Relaxed structures: Im-3m Na(100) on I4/mcm Zr2Si(001)

5 cells of Na(100) on 2 of Zr2Si(001), with [012] along [110]; the film is strained by +0.1% and +0.1% in the plane and +0.5% along its normal. The learned potential PET-MAD placed the film on the substrate, for up to three pairs of terminations. DFT then relaxed up to 6 Å on each side of the interface, with the rest of the substrate held and the rest of the film rigid, and the same atoms of each slab alone.

The interface (Na30Si20Zr40), relaxed in r2SCAN+rVV10:
90
Lattice="6.6193 6.6193 0 -6.6193 6.6193 0 0 0 38.4" pbc="T T F"
Zr -1.043 2.27 7.452
Zr 1.043 4.351 7.45
Zr -2.27 5.579 7.453
Zr 4.349 5.579 7.453
Zr -4.357 7.665 7.452
Zr 2.263 7.665 7.452
Zr -1.043 8.889 7.452
Zr 1.043 10.971 7.45
Si 0.001 0 8.674
Si -3.31 3.311 8.672
Si 3.309 3.311 8.672
Si 0.001 6.619 8.674
Zr 1.056 2.255 9.955
Zr -1.056 4.367 9.957
Zr -4.364 5.563 9.956
Zr 2.255 5.563 9.956
Zr -2.254 7.677 9.954
Zr 4.365 7.677 9.954
Zr 1.056 8.874 9.955
Zr -1.056 10.986 9.957
Si 0.001 0 11.298
Si -3.308 3.309 11.297
Si 0.001 6.619 11.298
Si -3.308 9.928 11.297
Zr -1.041 2.268 12.63
Zr 1.041 4.351 12.63
Zr -2.268 5.578 12.63
Zr 4.351 5.578 12.63
Zr -4.351 7.66 12.63
Zr 2.268 7.66 12.63
Zr -1.041 8.888 12.63
Zr 1.041 10.97 12.63
Si 0 0 13.95
Si -3.31 3.31 13.95
Si 3.31 3.31 13.95
Si 0 6.619 13.95
Zr 1.051 2.258 15.294
Zr -1.052 4.358 15.296
Zr -4.36 5.568 15.295
Zr 2.26 5.569 15.293
Zr -2.259 7.668 15.293
Zr 4.359 7.669 15.298
Zr 1.05 8.88 15.296
Zr -1.048 10.979 15.294
Si -6.617 6.618 16.581
Si 0 6.619 16.576
Si -3.307 9.928 16.574
Si 3.306 9.927 16.582
Zr -1.06 2.252 17.877
Zr 1.055 4.358 17.865
Zr -2.259 5.561 17.867
Zr 4.367 5.563 17.873
Zr -4.36 7.672 17.869
Zr 2.252 7.677 17.883
Zr -1.053 8.874 17.869
Zr 1.06 10.988 17.887
Si -6.615 6.618 19.075
Si -0.001 6.616 19.053
Si -3.301 9.926 19.066
Si 3.3 9.925 19.082
Na 2.116 5.429 20.838
Na 1.19 2.117 20.869
Na -1.244 4.527 20.882
Na -2.087 7.783 20.885
Na 4.563 7.851 21.009
Na -1.203 11.181 20.963
Na -4.53 5.391 21.092
Na 1.203 8.666 21.065
Na -3.236 9.686 23.446
Na 0.344 4.225 23.756
Na -3.035 3.118 24.136
Na 2.907 6.448 24.07
Na 0.545 0.639 24.196
Na -1.982 6.602 24.404
Na -0.037 10.2 24.376
Na -0.47 3.747 26.757
Na -4.442 5.071 26.757
Na 4.825 6.395 26.757
Na 0.854 7.719 26.757
Na -3.118 9.043 26.757
Na 0.845 1.089 28.842
Na 2.169 5.061 28.842
Na -1.802 6.384 28.842
Na 3.493 9.032 28.842
Na -0.479 10.356 28.842
Na -0.476 3.74 30.957
Na -4.448 5.064 30.957
Na 4.819 6.388 30.957
Na 0.847 7.712 30.957
Na -3.124 9.035 30.957

The strained slab of Im-3m Na(100) alone (Na30), relaxed in r2SCAN+rVV10:
30
Lattice="6.6193 6.6193 0 -6.6193 6.6193 0 0 0 24" pbc="T T F"
Na 2.21 5.077 6.75
Na -1.763 6.412 6.748
Na 3.529 9.044 6.741
Na 0.885 1.102 6.758
Na -0.45 10.384 6.754
Na -0.444 3.757 8.899
Na -4.412 5.074 8.902
Na 4.839 6.412 8.91
Na 0.871 7.729 8.909
Na -3.095 9.05 8.914
Na 0.876 1.1 10.966
Na 2.197 5.079 10.971
Na -1.776 6.401 10.973
Na 3.524 9.053 10.974
Na -0.444 10.382 10.972
Na -0.448 3.757 13.058
Na -4.419 5.08 13.058
Na 4.848 6.404 13.058
Na 0.876 7.728 13.058
Na -3.095 9.052 13.058
Na 0.868 1.098 15.144
Na 2.192 5.07 15.144
Na -1.78 6.394 15.144
Na 3.516 9.041 15.144
Na -0.456 10.365 15.144
Na -0.454 3.749 17.259
Na -4.426 5.073 17.259
Na 4.841 6.397 17.259
Na 0.87 7.721 17.259
Na -3.102 9.045 17.259

The interface (Na30Si20Zr40), relaxed in r2SCAN+rVV10:
90
Lattice="6.6193 6.6193 0 -6.6193 6.6193 0 0 0 38.4" pbc="T T F"
Si 0 0.002 7.048
Si -3.312 3.312 7.046
Si 3.307 3.312 7.046
Si 0 6.621 7.048
Zr 1.095 2.215 8.145
Zr -1.098 4.407 8.146
Zr -4.404 5.524 8.149
Zr 2.215 5.524 8.149
Zr -2.214 7.715 8.145
Zr 4.406 7.715 8.145
Zr 1.095 8.834 8.145
Zr -1.098 11.027 8.146
Si -0.001 0.002 9.493
Si -3.309 3.31 9.494
Si 3.31 3.31 9.494
Si -0.001 6.621 9.493
Zr -1.039 2.27 10.775
Zr 1.04 4.349 10.773
Zr -2.271 5.581 10.775
Zr 4.348 5.581 10.775
Zr -4.35 7.659 10.776
Zr 2.269 7.659 10.776
Zr -1.039 8.889 10.775
Zr 1.04 10.968 10.773
Si 0 0 12.115
Si -3.31 3.31 12.115
Si 3.31 3.31 12.115
Si 0 6.619 12.115
Zr 1.041 2.268 13.436
Zr -1.041 4.351 13.436
Zr -4.351 5.578 13.436
Zr 2.268 5.578 13.436
Zr -2.268 7.66 13.436
Zr 4.351 7.661 13.436
Zr 1.041 8.888 13.436
Zr -1.041 10.97 13.436
Si -0.001 0.001 14.762
Si -3.311 3.312 14.76
Si 3.31 3.309 14.761
Si -0.001 6.62 14.76
Zr -1.063 2.253 16.107
Zr 1.057 4.367 16.113
Zr -2.25 5.561 16.111
Zr 4.368 5.558 16.107
Zr -4.365 7.677 16.11
Zr 2.251 7.678 16.112
Zr -1.06 8.869 16.114
Zr 1.056 10.986 16.111
Si 0 6.615 17.434
Si -3.307 9.919 17.425
Si 3.304 9.928 17.428
Si 0 13.23 17.408
Zr 1.018 2.256 18.617
Zr -4.338 5.592 18.619
Zr 2.292 5.564 18.616
Zr 4.381 7.673 18.641
Zr 1.013 8.896 18.616
Zr -1.064 4.359 18.654
Zr -2.254 7.669 18.666
Zr -1.064 10.992 18.669
Na 2.936 9.904 21.041
Na 0.309 6.614 21.05
Na 2.952 3.058 21.188
Na -6.102 6.45 21.291
Na 3.852 6.299 21.601
Na -0.533 2.883 21.749
Na -0.492 9.785 21.941
Na -2.769 6.271 22.023
Na 1.283 4.97 23.771
Na 2.318 8.319 23.839
Na -4.328 8.486 24.836
Na 4.452 5.742 24.941
Na 1.337 11.488 24.865
Na -0.771 7.518 24.972
Na -1.584 3.439 25.114
Na -0.198 0.729 27.189
Na 1.126 4.7 27.189
Na -2.845 6.024 27.189
Na 2.45 8.672 27.189
Na -1.522 9.995 27.189
Na -1.53 3.366 29.275
Na 3.765 6.013 29.275
Na -0.206 7.337 29.275
Na -4.178 8.661 29.275
Na 1.118 11.309 29.275
Na -0.204 0.721 31.39
Na 1.12 4.693 31.39
Na -2.852 6.017 31.39
Na 2.444 8.665 31.39
Na -1.528 9.988 31.39

The interface (Na30Si20Zr40), relaxed in r2SCAN+rVV10:
90
Lattice="6.6193 6.6193 0 -6.6193 6.6193 0 0 0 38.4" pbc="T T F"
Si 0 0.004 7.07
Si 0 6.623 7.07
Zr 1.058 2.231 8.24
Zr -1.068 4.393 8.235
Zr -4.391 5.558 8.239
Zr 2.228 5.558 8.239
Zr -2.226 7.686 8.237
Zr 4.394 7.686 8.237
Zr 1.058 8.851 8.24
Zr -1.068 11.012 8.235
Si -0.001 0.002 9.522
Si -3.309 3.311 9.477
Si 3.31 3.311 9.477
Si -0.001 6.621 9.522
Zr -1.046 2.265 10.792
Zr 1.048 4.356 10.789
Zr -2.265 5.575 10.791
Zr 4.354 5.575 10.791
Zr -4.355 7.668 10.792
Zr 2.264 7.668 10.792
Zr -1.046 8.884 10.792
Zr 1.048 10.975 10.789
Si -3.309 3.31 12.113
Si 3.311 3.31 12.113
Si 0 -0.001 12.157
Si 0 6.619 12.157
Zr 1.041 2.268 13.453
Zr -1.041 4.351 13.453
Zr -4.351 5.578 13.453
Zr 2.268 5.578 13.453
Zr -2.268 7.66 13.453
Zr 4.351 7.661 13.453
Zr 1.041 8.888 13.453
Zr -1.041 10.97 13.453
Si 0 0 14.753
Si -3.31 3.309 14.778
Si 3.309 3.309 14.78
Si 0.001 6.62 14.753
Zr -1.044 2.259 16.114
Zr 1.039 4.362 16.11
Zr -2.258 5.575 16.113
Zr 4.363 5.579 16.11
Zr -4.363 7.658 16.11
Zr 2.26 7.664 16.115
Zr -1.039 8.876 16.11
Zr 1.044 10.979 16.114
Si -0.001 0 17.423
Si -3.309 3.309 17.406
Si 3.309 3.309 17.382
Si 0.002 6.621 17.423
Zr 1.08 2.251 18.669
Zr -1.08 4.378 18.686
Zr -4.378 5.537 18.69
Zr 2.252 5.537 18.669
Zr -2.253 7.698 18.666
Zr 4.377 7.702 18.698
Zr 1.087 8.861 18.699
Zr -1.08 10.984 18.665
Si -0.003 6.618 19.864
Si 0 13.235 19.864
Na -3.265 3.347 21.094
Na 1 4.272 21.5
Na 4.276 5.588 21.495
Na -4.266 7.627 21.49
Na -1.015 8.964 21.49
Na -0.758 1.731 22.407
Na 1.775 7.408 22.354
Na 0.779 11.478 22.395
Na -1.732 5.878 22.46
Na -3.296 9.915 23.805
Na -3.276 3.303 24.875
Na 0.513 4.689 25.089
Na 4.707 6.135 25.084
Na -4.655 7.081 25.081
Na -0.433 8.572 25.076
Na -0.627 1.985 27.152
Na -1.951 5.957 27.152
Na 2.02 7.281 27.152
Na -3.275 9.928 27.152
Na 0.696 11.252 27.152
Na -3.286 3.301 29.238
Na 0.686 4.625 29.238
Na 4.657 5.949 29.238
Na -4.61 7.272 29.238
Na -0.638 8.596 29.238
Na -0.635 1.979 31.353
Na -1.959 5.951 31.353
Na 2.013 7.274 31.353
Na -3.282 9.922 31.353
Na 0.689 11.246 31.353
